Relaxed structures from a DFT study of gaseous SiHBrI2; name: bromodiiodosilane

They can include metastable forms and fragments. An ion may have rearranged or come apart. Learned potentials proposed many of the starting structures.

The neutral form of SiHBrI2 (1 Br, 1 H, 2 I and 1 Si atoms, singlet), relaxed in ωB97X-D3(BJ):
5
pbc="F F F"
Si -0.028 0.137 -0.087
H -0.101 1.252 -1.041
Br -1.353 0.586 1.605
I 2.23 -0.094 0.688
I -0.748 -1.881 -1.165

The cation of SiHBrI2 (1 Br, 1 H, 2 I and 1 Si atoms, charge +1, doublet), relaxed in ωB97X-D3(BJ):
5
pbc="F F F"
Si -0.168 0.328 -0.044
H -0.152 1.377 -1.064
Br -1.418 0.665 1.654
I 2.076 -0.47 0.478
I -0.338 -1.899 -1.023

The anion of SiHBrI2 (1 Br, 1 H, 2 I and 1 Si atoms, charge -1, doublet), relaxed in ωB97X-D3(BJ):
5
pbc="F F F"
Si 0.133 -0.178 -0.038
H 0.085 0.891 -1.071
Br -1.322 0.649 1.517
I 2.484 0.532 0.958
I -1.38 -1.894 -1.366
